Relaxed structures: amorphous SiO2/HfO2 with an oxide layer of 75% La and 25% Sr

Each slab has the added oxide between SiO2 below and HfO2 above. Learned potentials melted, quenched and relaxed it. DFT then relaxed only its middle, for up to 12 steps.

A slab (Hf24La6O107Si24Sr2), relaxed in r2SCAN:
163
Lattice="10.5 0 0 0 10.5 0 0 0 29" pbc="T T F"
O 4.816 9.271 5.129
O 5.303 1.534 5.255
O 7.318 10.379 5.34
O 2.946 6.941 5.352
O 1.127 8.597 5.443
O 5.71 4.229 5.556
Si 5.718 0.02 5.703
O 1.994 0.681 5.773
O 5.503 6.865 5.837
Si 4.252 7.87 5.845
O 0.053 6.23 5.92
Si 1.434 7.113 6.038
O 9.991 10.393 6.046
Si 5.011 2.874 6.138
O 3.381 3.003 6.103
O 7.854 5.862 6.055
O 0.699 2.908 6.213
O 8.59 2.023 6.33
Si 6.28 5.552 6.344
Si 1.025 9.971 6.272
Si 8.499 0.38 6.352
Si 2.096 2.129 6.529
Si 9.253 5.872 6.887
Si 9.8 2.844 7.06
O 5.594 0.103 7.326
O 3.852 8.416 7.312
O 9.397 4.352 7.426
O 5.571 2.79 7.682
O 1.685 7.072 7.658
O 1.512 9.627 7.802
O 8.112 10.235 7.796
O 6.005 5.307 7.945
O 2.183 1.842 8.133
O 9.069 6.907 8.151
Si 2.499 8.381 8.194
O 10.091 1.973 8.396
Si 6.66 10.375 8.508
O 6.674 8.628 8.743
Si 5.738 3.947 8.821
Si 8.01 7.762 9.144
Si 1.067 2.198 9.242
O 1.229 3.777 9.549
O 4.364 4.071 9.625
O 2.826 8.261 9.77
O 6.544 0.553 9.897
O 6.937 3.733 9.95
O 9.054 8.763 9.894
Sr 8.77 1.306 10.396
O 7.34 6.901 10.384
O 0.866 1.288 10.521
O 1.446 6.163 10.654
Si 1.375 4.555 10.977
Si 2.041 7.588 11.092
Sr 5.018 8.588 11.11
Si 4.295 4.676 11.155
O 4.675 6.196 11.193
O 0.775 8.633 11.272
Si 9.671 8.665 11.386
Si 6.912 3.736 11.642
O 2.821 4.157 11.664
O 0.142 4.198 11.897
Si 7.668 6.695 11.954
O 3.723 10.44 12.019
O 5.35 3.791 12.071
O 9.223 7.243 12.096
O 9.28 10.023 12.119
O 7.726 2.493 12.178
O 7.633 5.121 12.273
O 2.885 7.776 12.405
La 1.367 0.268 12.577
O 6.886 7.679 13.025
Si 4.112 0.365 13.535
O 3.16 1.712 13.769
La 10.203 5.331 13.801
O 5.659 0.573 13.871
La 7.923 0.733 13.891
O 0.028 1.558 13.852
O 2.038 5.254 13.975
Hf 2.991 3.611 14.458
O 3.44 9.733 14.531
La 3.037 7.205 14.747
O 0.563 7.475 14.661
Si 6.934 7.859 14.759
O 9.565 9.691 15.036
O 9.251 3.824 15.141
O 8.464 7.191 15.111
O 5.451 7.448 15.205
O 4.47 4.36 15.417
Si 9.853 8.169 15.412
O 7.129 9.341 15.444
Hf 10.303 2.207 15.684
O 1.645 3.293 15.847
O 8.392 1.432 16.041
La 4.785 9.709 16.611
O 2.76 8.377 17.016
O 10.182 8.425 17.035
Hf 8.452 10.106 17.139
O 2.87 0.527 17.34
O 10.417 0.599 17.261
La 8.239 4.402 17.285
O 2.981 5.825 17.261
O 6.435 5.947 17.315
Hf 4.797 4.685 17.387
O 10.347 5.78 17.372
O 6.607 0.252 17.537
O 10.267 3.214 17.505
Hf 1.385 9.691 17.735
O 6.09 3.189 17.766
Hf 1.452 4.375 17.856
O 3.371 3.393 18.019
O 8.114 8.273 18.355
O 4.893 8.222 18.61
Hf 3.092 7.144 18.815
Hf 10.017 7.065 18.809
Hf 6.703 1.672 18.922
Hf 6.56 7.1 18.93
Hf 3.007 1.709 18.97
Hf 10.085 1.868 19.005
O 8.346 2.898 19.117
O 1.279 8.247 19.128
O 8.522 0.387 19.204
O 1.331 2.957 19.332
O 4.758 5.723 19.345
O 1.339 0.408 19.422
O 4.823 0.884 19.412
O 1.406 5.738 19.409
O 8.365 5.884 19.384
O 3.102 1.673 21.043
O 6.597 1.67 21.044
O 10.102 1.669 21.049
O 3.104 6.923 21.05
O 6.599 6.92 21.053
O 10.099 6.919 21.053
O 3.096 4.396 21.245
O 6.598 4.395 21.244
O 10.102 4.392 21.244
O 3.098 9.648 21.248
O 6.6 9.642 21.243
O 10.099 9.643 21.24
Hf 1.348 0.259 21.529
Hf 4.85 0.257 21.531
Hf 8.349 0.258 21.53
Hf 1.349 5.508 21.537
Hf 4.848 5.51 21.538
Hf 8.351 5.509 21.535
Hf 3.098 2.92 22.63
Hf 6.597 2.922 22.628
Hf 10.1 2.923 22.631
Hf 3.099 8.173 22.634
Hf 6.6 8.171 22.635
Hf 10.1 8.175 22.632
O 1.357 1.627 23.003
O 4.851 1.627 23.002
O 8.342 1.63 23
O 1.355 6.88 23.006
O 4.849 6.877 23.012
O 8.351 6.879 23.008
O 1.347 4.067 23.063
O 4.845 4.067 23.058
O 8.351 4.069 23.055
O 1.345 9.32 23.057
O 4.85 9.317 23.056
O 8.35 9.321 23.056

A slab (Hf24La6O107Si24Sr2), relaxed in r2SCAN:
163
Lattice="10.5 0 0 0 10.5 0 0 0 29" pbc="T T F"
O 3.835 1.949 5.012
O 5.42 7.312 5.011
O 4.566 9.791 5.094
O 7.179 9.641 5.172
O 4.214 4.76 5.259
O 2.009 0.063 5.446
O 2.869 7.014 5.55
O 0.617 8.298 5.503
O 9.753 10.49 5.504
O 0.619 5.64 5.638
Si 5.799 8.831 5.577
Si 3.579 0.453 5.655
Si 4.319 6.324 5.754
O 7.817 1.751 5.861
Si 3.627 3.347 5.858
Si 8.202 0.136 5.984
O 2.006 3.444 6.036
Si 0.658 9.84 6
O 9.778 3.491 6.146
Si 1.352 7.005 6.098
Si 0.667 4.243 6.468
Si 8.435 2.931 6.846
O 3.978 0.544 7.233
O 5.976 8.555 7.17
O 4.425 3.103 7.254
O 7.401 4.099 7.369
O 4.625 6.351 7.357
O 0.725 9.852 7.609
O 8.092 10.269 7.579
O 1.272 7.04 7.732
Si 4.677 1.736 8.092
O 0.771 4.534 8.067
O 8.822 2.155 8.213
Si 5.634 7.336 8.183
O 6.238 1.427 8.416
Si 7.788 0.97 8.627
O 6.863 6.361 8.633
Si 1.609 5.752 8.799
Si 7.082 4.761 8.854
O 3.083 5.026 9.059
Si 1.251 10.036 9.112
O 3.933 2.3 9.453
O 5.658 4.257 9.467
O 4.943 7.81 9.528
O 2.462 9.172 9.502
Si 4.104 3.925 9.798
O 8.387 4.534 9.751
O 0.366 0.529 9.911
O 7.937 0.864 10.217
O 1.118 6.308 10.198
La 10.017 2.67 10.541
Sr 9.246 6.561 10.713
La 3.29 7.575 11.023
O 1.528 3 11.245
O 3.844 4.169 11.392
Si 7.621 1.3 11.825
O 7.44 2.958 11.855
O 1.533 8.912 12.145
O 6.441 0.341 12.303
Si 2.601 3.562 12.299
O 9.101 1.123 12.409
O 9.615 4.542 12.419
O 4.018 9.712 12.389
O 7.293 5.685 12.474
O 6.056 8.124 12.546
O 8.654 7.931 12.573
Si 7.958 4.217 12.846
O 1.825 4.891 12.998
Si 5.549 9.642 13.036
Si 7.306 7.235 13.191
Si 2.659 9.304 13.287
La 10.133 9.692 13.302
O 3.001 2.606 13.502
Si 0.286 4.691 13.654
O 3.04 7.843 13.874
O 1.988 0.025 14.086
O 7.928 3.776 14.344
O 0.21 3.241 14.38
O 0.19 5.966 14.586
O 5.549 9.768 14.594
O 7.254 7.164 14.782
Hf 1.829 1.903 15.04
O 4.531 5.722 14.958
Hf 2.672 5.97 15.051
O 10.176 8.88 15.386
O 10.373 0.978 15.547
Hf 9.253 3.034 16.01
O 2.23 4.144 15.981
La 5.125 7.995 16.113
Sr 6.101 4.232 16.31
O 7.739 1.95 16.36
La 9.076 6.871 16.434
Si 10.043 10.121 16.447
O 2.756 7.22 16.524
O 2.632 1.266 16.595
O 8.601 4.71 16.712
O 8.564 9.935 17.093
O 0.138 2.898 17.648
O 5.858 6.362 17.613
O 0.565 9.932 17.693
O 5.636 2.286 17.834
O 5.858 9.651 17.815
Hf 7.021 0.825 17.889
O 0.676 5.972 17.923
Hf 1.872 4.21 18.012
O 3.101 9.321 18.213
Hf 2.203 0.652 18.479
Hf 2.286 7.427 18.528
O 3.276 5.535 18.635
O 8.914 7.295 18.721
O 2.943 2.709 18.768
O 8.601 1.21 19.128
Hf 5.182 6.138 19.471
La 9.454 9.443 19.5
Hf 4.777 2.401 19.602
Hf 9.896 2.639 19.608
Hf 9.974 5.876 19.622
Hf 4.813 9.428 19.562
O 8.815 4.28 19.669
O 3.779 7.636 19.831
O 3.661 0.618 19.865
O 6.156 0.744 19.963
O 0.781 0.917 19.955
O 0.912 4.236 19.969
O 5.717 4.236 19.982
O 0.845 7.689 19.99
O 6.239 7.835 20.088
O 4.961 2.527 21.694
O 10.216 2.511 21.695
O 4.964 6.017 21.694
O 10.219 6.014 21.696
O 4.963 9.514 21.686
O 10.213 9.52 21.689
O 2.24 2.521 21.893
O 7.489 2.52 21.888
O 2.243 6.018 21.889
O 7.495 6.015 21.883
O 2.24 9.519 21.882
O 7.486 9.516 21.893
Hf 1.125 0.768 22.175
Hf 6.377 0.769 22.175
Hf 1.127 4.269 22.181
Hf 6.373 4.269 22.178
Hf 1.127 7.769 22.173
Hf 6.376 7.764 22.175
Hf 3.711 2.52 23.279
Hf 8.961 2.516 23.277
Hf 3.712 6.019 23.279
Hf 8.96 6.014 23.276
Hf 3.71 9.518 23.27
Hf 8.963 9.515 23.274
O 5.003 0.77 23.642
O 10.254 0.764 23.649
O 5.004 7.769 23.646
O 10.254 7.771 23.643
O 2.563 0.767 23.701
O 7.814 0.769 23.702
O 2.563 4.272 23.71
O 5.005 4.271 23.653
O 7.813 4.269 23.705
O 10.254 4.264 23.651
O 2.564 7.772 23.7
O 7.814 7.761 23.702

A slab (Hf24La6O107Si24Sr2), relaxed in r2SCAN:
163
Lattice="10.5 0 0 0 10.5 0 0 0 30" pbc="T T F"
O 3.696 0.195 5.477
O 1.957 2.213 5.515
O 0.95 10.071 5.564
O 6.264 9.827 5.677
Si 2.177 0.62 5.937
O 6.562 4.452 5.945
O 9.173 5.46 5.941
O 7.103 7.134 5.851
O 8.821 9.131 5.86
O 1.336 4.87 6.031
O 0.394 7.495 6.192
Si 5.102 0.3 6.333
O 3.919 3.954 6.29
Si 7.304 8.705 6.305
Si 10.387 9.056 6.348
Si 2.313 3.588 6.381
Si 7.601 5.665 6.388
O 5.554 1.892 6.453
Si 0.138 5.901 6.542
Si 5.445 3.518 6.747
O 2.238 0.575 7.546
O 4.855 10.169 7.818
O 2.057 3.175 7.929
O 6.982 8.707 7.919
O 10.259 9.547 7.891
O 7.612 5.646 8.01
O 0.058 5.784 8.156
O 5.776 3.847 8.337
Si 1.889 1.726 8.613
O 4.657 7.613 8.723
Si 5.565 8.991 8.683
O 0.335 1.472 9.009
Si 6.919 4.729 9.141
Si 10.296 10.442 9.219
O 7.993 3.373 9.289
O 2.118 6.808 9.518
O 8.737 0.614 9.578
Si 0.654 6.001 9.692
O 2.956 1.736 9.784
Si 3.607 7.226 10.011
Si 8.481 2.114 10.133
O 5.937 9.551 10.146
O 10.146 7.119 10.434
O 0.466 9.651 10.418
O 6.513 5.293 10.547
O 0.623 4.701 10.616
O 4.14 6.017 10.942
O 3.631 8.63 10.898
O 4.584 3.395 11.13
Si 3.577 2.113 11.26
Si 4.849 9.648 11.338
Si 0.025 8.374 11.4
O 4.254 0.624 11.542
Si 5.158 4.884 11.549
O 8.608 2.424 11.644
O 2.299 2.235 12.207
O 9.133 8.857 12.156
O 1.131 8.187 12.496
La 0.268 3.316 12.573
Sr 7.863 6.509 12.624
O 5.497 9.186 12.709
O 10.29 0.71 12.912
O 5.82 5.061 12.957
La 2.082 10.293 13.139
Si 9.269 10.037 13.352
O 8.74 4.479 13.642
O 7.696 10.46 13.627
O 4.868 2.083 13.724
Sr 7.081 2.619 13.996
Si 6.436 9.408 14.057
O 7.005 7.93 14.331
O 9.706 6.664 14.698
O 9.887 9.457 14.735
O 0.463 4.292 14.773
O 2.647 1.106 14.894
Si 3.812 2.27 14.886
O 3.199 3.774 14.866
O 2.328 8.861 14.941
Si 9.537 5.07 14.953
O 5.643 10.065 15.248
Hf 0.691 7.931 15.528
O 8.244 2.047 16.249
Hf 2.024 4.522 16.247
O 8.688 4.845 16.334
O 4.417 1.984 16.427
O 1.523 6.393 16.378
La 6.71 6.76 16.398
La 3.731 9.991 16.511
La 9.132 0.028 16.863
O 6.181 4.214 17.119
O 0.935 3.212 17.215
O 4.919 8.009 17.18
O 8.106 8.366 17.26
O 0.579 8.89 17.29
Hf 7.886 3.396 17.626
O 3.382 4.529 17.763
Hf 4.766 3.101 18.073
O 6.514 2.009 18.618
O 10.418 1.479 18.696
Si 1.062 2.658 18.723
O 6.552 6.727 18.836
O 9.84 6.686 18.8
O 2.663 2.151 18.947
O 2.874 7.324 19.04
O 4.026 9.97 18.983
O 8.337 10.341 19.033
Hf 0.966 7.994 19.146
Hf 4.776 8.063 19.139
Hf 8.131 8.2 19.244
O 8.19 4.341 19.522
O 0.733 3.965 19.692
O 5.099 4.107 19.876
O 1.502 9.771 19.911
O 6.385 9.127 19.977
La 2.954 5.194 20.126
Hf 6.651 0.646 20.175
O 9.815 8.806 20.206
Hf 2.95 0.607 20.34
Hf 9.857 5.413 20.304
Hf 10.049 0.304 20.379
Hf 6.508 5.409 20.379
O 1.046 6.583 20.802
O 4.867 6.688 20.814
O 4.805 1.345 20.852
O 8.324 1.424 20.943
O 8.21 6.642 20.889
O 1.187 1.526 20.962
O 2.995 0.221 22.517
O 6.499 0.221 22.517
O 9.998 0.221 22.518
O 3.002 5.472 22.517
O 6.504 5.471 22.514
O 9.999 5.47 22.516
O 3.003 2.749 22.717
O 6.505 2.75 22.714
O 10.002 2.749 22.715
O 3.002 8 22.711
O 6.501 7.999 22.709
O 10.002 7.999 22.711
Hf 1.251 1.637 23.003
Hf 4.755 1.639 23.002
Hf 8.252 1.637 23.003
Hf 1.252 6.888 22.998
Hf 4.751 6.888 22.997
Hf 8.252 6.887 22.996
Hf 3.003 4.223 24.104
Hf 6.505 4.226 24.101
Hf 10.002 4.223 24.103
Hf 3.001 9.475 24.102
Hf 6.5 9.472 24.101
Hf 10 9.473 24.102
O 1.249 0.269 24.476
O 4.749 0.27 24.473
O 8.25 0.27 24.478
O 1.252 3.077 24.531
O 4.756 3.079 24.528
O 8.253 3.08 24.528
O 1.253 5.518 24.472
O 4.755 5.519 24.471
O 8.252 5.522 24.474
O 1.251 8.328 24.524
O 4.752 8.328 24.524
O 8.249 8.329 24.521

A slab (Hf24La6O107Si24Sr2), relaxed in r2SCAN:
163
Lattice="10.5 0 0 0 10.5 0 0 0 30" pbc="T T F"
O 8.274 3.358 5.481
O 6.327 1.685 5.562
O 5.627 4.313 5.796
O 10.084 5.055 5.89
O 4.597 10.316 5.922
O 1.891 0.118 6.021
Si 6.782 3.162 6.053
O 0.167 2.249 6.196
Si 9.652 3.538 6.337
O 1.067 7.062 6.343
O 9.786 10.264 6.322
O 9.02 7.674 6.363
O 7.184 9.766 6.425
Si 5.993 0.391 6.49
O 3.303 5.57 6.638
O 3.271 8.268 6.562
Si 3.222 9.884 6.643
Si 0.534 0.724 6.725
Si 10.114 6.482 6.701
Si 8.67 9.215 6.853
Si 4.653 4.762 7.062
Si 2.508 6.942 7.055
O 6.888 3.154 7.681
O 4.352 3.371 7.899
O 9.363 3.619 7.92
O 5.704 0.952 8.014
O 5.41 5.811 8.028
O 3.261 10.345 8.195
O 9.987 6.098 8.293
O 0.81 0.624 8.354
Si 5.638 2.513 8.487
O 8.748 9.251 8.475
O 2.224 7.022 8.647
Si 9.175 4.836 8.959
O 6.569 7.898 8.972
Si 2.168 0.381 9.244
O 7.698 5.417 9.223
Si 6.348 6.304 9.228
Si 7.666 8.896 9.647
O 5.571 2.917 10.03
Si 1.82 7.947 9.958
O 2.558 1.651 10.072
O 0.213 8.022 10.167
O 2.15 9.52 10.171
O 6.949 10.178 10.298
O 9.858 4.38 10.383
O 5.701 5.662 10.631
O 8.34 8.015 10.871
Si 5.921 4.077 11.063
O 2.397 7.218 11.305
Si 9.805 8.407 11.444
O 7.374 3.632 11.564
O 5.278 8.611 11.641
Si 5.943 10.063 11.627
O 4.873 0.722 11.727
Si 0.041 4.018 11.841
O 9.61 9.921 12.046
O 0.728 2.622 12.146
La 2.984 1.841 12.225
O 1.13 5.169 12.174
O 4.912 4.019 12.353
Si 1.471 6.684 12.558
O 0.016 7.529 12.665
O 7.019 10.147 12.9
Si 8.058 3.253 12.967
O 9.369 4.185 13.039
La 4.837 6.94 12.966
Si 8.555 0.045 13.171
O 8.563 1.719 13.152
Si 5.326 3.69 13.944
O 2.351 6.834 13.874
O 4.82 2.187 14.098
O 6.964 3.69 14.11
O 6.615 6.888 14.129
O 9.01 10.045 14.624
O 2.515 1.307 14.753
O 4.63 4.841 14.774
Sr 9.697 7.676 15.225
La 10.429 2.278 15.272
Si 4.021 1.496 15.387
O 4.654 0.038 15.706
O 0.801 4.206 15.662
La 2.503 5.568 16.125
La 6.428 5.937 16.153
Sr 2.24 9.846 16.445
La 6.924 10.175 16.359
O 8.197 1.719 16.596
O 4.28 2.524 16.585
O 1.133 7.568 16.624
O 4.532 7.092 16.653
O 7.873 7.783 16.695
O 0.62 1.2 17.062
O 6.175 1.085 18.318
O 6.31 3.704 18.32
O 2.893 1.03 18.431
Hf 7.899 2.373 18.446
O 2.712 3.632 18.415
O 2.711 6.287 18.436
O 9.732 6.254 18.384
O 6.243 8.949 18.418
O 9.793 3.31 18.48
O 6.352 6.389 18.505
O 2.801 8.819 18.516
O 9.804 8.862 18.463
Hf 1.164 2.273 18.645
Hf 4.511 2.301 18.649
Hf 0.962 7.461 18.696
Hf 4.502 7.48 18.674
Hf 8.1 7.524 18.757
O 8.244 0.761 19.67
O 0.919 0.772 19.985
Hf 9.759 4.821 19.953
Hf 2.743 4.914 20.006
Hf 6.309 4.925 20.001
Hf 2.843 10.171 20.001
Hf 6.265 10.215 19.962
Hf 9.815 10.048 20.055
O 4.568 0.832 20.228
O 0.971 5.997 20.191
O 4.514 6.037 20.152
O 8.07 6.023 20.244
O 1.048 3.487 20.445
O 4.542 3.514 20.368
O 7.97 3.491 20.395
O 1.042 8.74 20.436
O 4.566 8.801 20.41
O 8.013 8.796 20.437
O 2.781 4.646 22.1
O 6.282 4.65 22.101
O 9.773 4.65 22.102
O 2.78 9.895 22.095
O 6.282 9.898 22.097
O 9.772 9.899 22.096
O 2.784 2.119 22.291
O 6.285 2.122 22.296
O 9.783 2.123 22.294
O 2.783 7.369 22.293
O 6.283 7.371 22.297
O 9.782 7.372 22.294
Hf 1.034 3.235 22.582
Hf 4.534 3.235 22.582
Hf 8.033 3.24 22.585
Hf 1.034 8.483 22.578
Hf 4.535 8.484 22.579
Hf 8.033 8.489 22.582
Hf 2.784 0.647 23.678
Hf 6.284 0.649 23.682
Hf 9.782 0.65 23.68
Hf 2.783 5.898 23.683
Hf 6.284 5.899 23.686
Hf 9.782 5.9 23.685
O 1.031 9.854 24.048
O 1.035 1.795 24.107
O 4.533 1.794 24.108
O 8.034 1.796 24.109
O 1.032 4.604 24.053
O 4.533 4.604 24.056
O 8.031 4.606 24.064
O 1.034 7.046 24.108
O 4.533 7.046 24.11
O 8.035 7.048 24.111
O 4.533 9.853 24.05
O 8.031 9.855 24.058

A slab (Hf24La6O107Si24Sr2), relaxed in r2SCAN:
163
Lattice="10.5 0 0 0 10.5 0 0 0 30" pbc="T T F"
O 10.432 10.447 5.339
O 2.629 0.649 5.44
O 0.204 5.222 5.437
O 7.85 9.579 5.462
O 0.784 2.546 5.617
O 2.8 4.302 5.557
O 8.093 5.905 5.628
O 5.471 4.987 5.669
O 6.049 7.687 5.821
O 9.876 7.841 5.79
O 5.212 10.276 5.836
Si 1.084 0.961 5.921
Si 1.238 4.073 6.018
Si 9.383 9.387 6.032
Si 6.55 6.152 6.135
Si 9.622 6.257 6.138
O 4.524 2.376 6.152
Si 6.425 9.243 6.22
Si 4.026 0.804 6.308
Si 4.257 4.004 6.252
O 1.032 0.646 7.508
O 1.184 4.244 7.63
O 9.28 9.691 7.637
O 6.723 6.075 7.729
O 3.598 0.367 7.842
O 4.113 4.438 7.809
O 9.85 6.064 7.756
O 6.734 9.429 7.822
Si 2.177 0.593 8.63
Si 8.024 10.09 8.586
O 7.815 1.216 8.676
Si 0.467 5.274 8.65
O 5.628 2.714 8.956
Si 4.693 4.02 9.249
Si 6.715 6.172 9.337
O 1.328 6.361 9.46
O 1.658 9.825 9.541
O 10.23 4.254 9.625
O 2.311 1.778 9.705
Si 6.935 2.111 9.722
O 6.158 7.574 9.838
O 5.729 5.042 9.91
O 8.156 5.878 10.057
O 8.057 9.528 10.077
O 7.935 3.269 10.256
O 3.466 3.908 10.296
O 3.725 6.755 10.346
Si 8.898 4.51 10.476
O 4.343 9.394 10.604
Si 4.845 7.924 10.719
Si 2.199 6.696 10.778
Si 2.751 2.627 11.016
O 6.496 1.326 11.08
Si 1.292 9.541 11.083
O 10.229 9.184 11.317
Si 8.693 9.509 11.538
O 1.914 8.097 11.568
O 1.306 3.088 11.725
O 9.613 4.651 11.958
O 1.705 5.678 11.965
O 1.673 0.155 12.156
O 3.729 2.136 12.175
O 8.616 0.481 12.303
O 5.188 7.618 12.305
Si 0.722 4.465 12.384
O 7.951 8.498 12.524
Si 7.197 1.328 12.575
Sr 4.093 10.226 12.747
O 7.557 2.79 13.084
O 6.043 5.207 13.423
La 0.221 1.399 13.631
Si 5.409 6.685 13.607
O 6.191 0.668 13.658
La 5.015 3.12 14.038
O 0.625 4.311 13.958
Si 8.096 8.039 14.098
O 9.266 6.953 14.186
La 8.411 4.687 14.294
Sr 1.517 7.59 14.306
O 4.002 6.612 14.396
O 6.569 7.504 14.501
O 2.026 1.843 14.928
O 0.666 9.941 15.006
O 8.339 9.296 15.09
O 3.485 9.438 15.121
O 9.589 2.703 15.436
O 6.558 3.12 15.876
O 3.867 4.059 15.929
O 4.485 1.307 16.041
Hf 2.565 0.347 16.092
La 6.237 10.296 16.181
La 1.344 3.75 16.281
O 1.42 6.062 16.356
Hf 9.839 9.782 16.52
O 8.463 4.957 16.558
La 4.045 6.481 16.716
O 8.446 0.626 16.934
Hf 8.259 2.721 16.985
Hf 4.782 2.912 17.339
O 0.88 0.285 17.439
O 6.863 7.72 17.602
O 9.975 8.13 17.571
O 2.371 8.183 17.626
O 2.793 2.033 17.784
O 6.415 1.684 17.902
O 5.688 5.153 17.999
Hf 0.818 6.814 18.126
Hf 7.699 5.858 18.16
O 10.202 2.666 18.286
O 3 5.051 18.396
O 4.731 9.527 18.426
O 7.805 3.797 18.779
O 9.787 5.598 18.876
Hf 1.353 1.493 19.024
O 4.582 7.171 19.443
Hf 6.24 8.492 19.355
Hf 3.109 8.649 19.367
O 4.947 3.126 19.511
Hf 4.472 5.122 19.683
Hf 6.704 2.062 19.84
Hf 9.766 3.863 19.944
O 1.807 7.061 19.907
O 2.048 10.301 19.944
O 7.012 10.425 19.95
O 1.379 3.222 20.067
O 7.362 6.833 20.066
O 8.405 2.593 20.748
O 5.649 8.616 21.406
O 0.375 4.986 21.533
O 5.585 5.263 21.524
O 0.491 1.351 21.653
O 5.784 1.565 21.75
O 0.538 8.482 21.747
O 2.972 8.53 21.693
O 2.989 1.412 21.838
O 3.05 5.068 21.752
Hf 2.149 3.276 21.98
O 8.244 4.769 22.042
Hf 1.942 6.731 21.998
Hf 6.976 10.225 21.986
Hf 1.861 10.226 22.062
Hf 7.185 6.595 22.169
O 8.22 8.621 22.213
O 8.295 1.136 22.638
Hf 7.096 3.074 23.128
Hf 4.459 8.503 23.107
Hf 9.823 4.954 23.226
Hf 4.579 5.204 23.261
Hf 9.881 8.296 23.264
Hf 4.511 1.317 23.36
Hf 10.056 1.617 23.359
O 3.735 3.281 23.43
O 0.82 3.28 23.505
O 5.808 7.033 23.543
O 0.629 6.706 23.568
O 3.316 6.821 23.596
O 5.754 10.04 23.555
O 8.689 6.646 23.686
O 0.227 10.191 23.712
O 3.205 10.163 23.669
O 6.267 4.559 24.047
O 8.907 3.226 24.068
O 6.037 2.007 24.367

A slab (Hf24La6O107Si24Sr2), relaxed in r2SCAN:
163
Lattice="10.5 0 0 0 10.5 0 0 0 30" pbc="T T F"
O 8.019 7.15 5.488
O 6.321 9.27 5.593
O 5.318 6.712 5.74
O 8.17 0.663 5.943
O 4.869 4.063 5.881
O 5.598 1.404 6.115
O 0.346 6.641 6.135
Si 6.573 7.713 6.066
O 3.066 2.214 6.293
Si 6.651 0.181 6.38
O 2.818 5.676 6.386
O 0.367 1.914 6.531
Si 4.449 5.534 6.48
Si 9.285 6.987 6.526
Si 4.62 2.615 6.613
O 8.524 3.012 6.712
Si 9.27 1.555 6.808
O 1.88 10.378 6.858
Si 1.857 1.486 7.09
Si 1.638 6.504 7.137
O 9.398 8.479 7.179
O 8.886 5.684 7.409
O 2.342 7.92 7.457
O 6.735 7.722 7.686
Si 8.494 4.187 7.825
O 6.513 10.289 7.978
O 9.37 0.597 8.132
O 4.791 5.529 8.076
Si 1.972 9.331 8.092
O 4.869 2.918 8.214
Si 9.541 9.507 8.435
O 7.057 4.287 8.525
O 1.124 5.967 8.603
O 2.27 1.735 8.678
Si 6.81 8.898 8.796
O 9.59 3.572 8.853
Si 5.484 4.293 8.87
O 0.569 9.319 8.928
O 3.149 9.835 9.084
O 8.333 9.003 9.426
Si 3.014 0.797 9.804
O 1.524 3.784 10.038
O 5.776 8.877 10.035
Si 1.474 5.428 10.075
O 4.594 0.917 10.274
Si 10.387 3.751 10.261
O 5.107 4.538 10.409
O 2.836 6.088 10.624
O 10.402 5.368 10.693
Si 5.205 10.085 11.015
O 2.159 0.673 11.188
O 9.944 2.679 11.354
Si 4.218 5.527 11.385
O 5.118 6.662 12.03
O 4.035 9.513 11.991
O 6.425 10.389 11.981
O 3.575 4.54 12.511
Si 2.787 10.456 12.536
La 7.33 7.431 12.615
O 7.984 1.752 12.767
Si 9.474 2.364 12.88
O 1.032 5.351 13.067
O 8.503 9.534 13.098
Si 7.435 0.276 13.206
O 1.925 9.45 13.411
O 3.446 1.138 13.455
Si 2.449 4.777 13.63
O 9.49 3.801 13.684
O 10.306 1.372 13.824
O 9.158 6.456 13.858
Si 10.203 5.249 14.023
O 2.114 3.319 14.263
O 6.487 7.398 14.541
Sr 4.118 7.936 14.522
La 10.384 9.473 14.56
O 6.784 0.278 14.659
Si 3.029 2.056 14.718
O 2.915 5.815 14.76
O 4.256 2.542 15.635
O 0.246 5.165 15.575
O 1.972 1.211 15.65
La 10.063 2.527 16.045
O 8.054 3.849 16.122
La 7.819 6.452 16.28
O 9.613 0.227 16.384
O 9.253 8.139 16.566
O 1.329 8.981 16.575
O 4.267 9.542 16.586
Hf 2.006 5.694 16.681
La 6.904 10.354 16.883
O 3.605 6.812 17.039
Hf 2.58 10.478 17.058
O 2.443 3.962 17.465
Hf 4.248 3.084 17.587
O 6.539 8.103 17.558
Hf 10.147 9.337 17.848
Hf 7.391 3.533 17.931
O 6.025 1.907 18.022
O 8.83 2.09 18.066
O 5.576 4.627 18.098
Hf 4.574 8.126 18.163
O 3.551 1.335 18.272
O 1.089 6.267 18.321
O 1.119 0.307 18.494
O 8.399 5.258 18.463
O 8.523 10.04 18.955
O 5.395 9.872 19.157
O 2.851 8.581 19.441
O 5.282 7.079 19.677
O 4.372 3.224 19.843
O 0.317 8.557 19.807
Hf 5.086 1.224 19.891
Hf 8.785 1.541 20.002
Hf 1.579 6.932 20.019
O 7.446 3.239 20.053
O 10.023 3.189 20.216
Hf 5.215 5.146 20.18
Hf 8.844 4.784 20.346
La 7.069 8.68 20.289
Hf 1.625 10.076 20.298
Sr 1.906 3.224 20.401
O 3.248 5.753 20.714
O 3.297 0.743 20.828
O 6.936 0.738 20.807
O 10.488 0.685 20.867
O 7.045 5.833 20.895
O 10.483 5.949 20.856
O 1.68 4.549 22.48
O 5.176 4.55 22.483
O 8.685 4.553 22.482
O 1.675 9.8 22.475
O 5.185 9.801 22.476
O 8.68 9.802 22.475
O 1.684 1.828 22.663
O 5.179 1.829 22.668
O 8.681 1.828 22.669
O 1.681 7.074 22.673
O 5.18 7.076 22.671
O 8.679 7.077 22.671
Hf 3.43 0.711 22.954
Hf 6.93 0.711 22.957
Hf 10.432 0.709 22.955
Hf 3.43 5.957 22.965
Hf 6.929 5.961 22.962
Hf 10.43 5.958 22.965
Hf 1.683 3.293 24.061
Hf 5.179 3.293 24.064
Hf 8.683 3.293 24.062
Hf 1.68 8.544 24.06
Hf 5.181 8.545 24.059
Hf 8.68 8.548 24.06
O 3.426 4.584 24.439
O 6.93 4.587 24.433
O 10.435 4.586 24.439
O 3.428 9.835 24.422
O 6.932 9.84 24.431
O 10.429 9.838 24.43
O 3.43 2.141 24.488
O 6.93 2.147 24.485
O 10.434 2.144 24.482
O 3.433 7.394 24.491
O 6.929 7.397 24.488
O 10.428 7.396 24.488
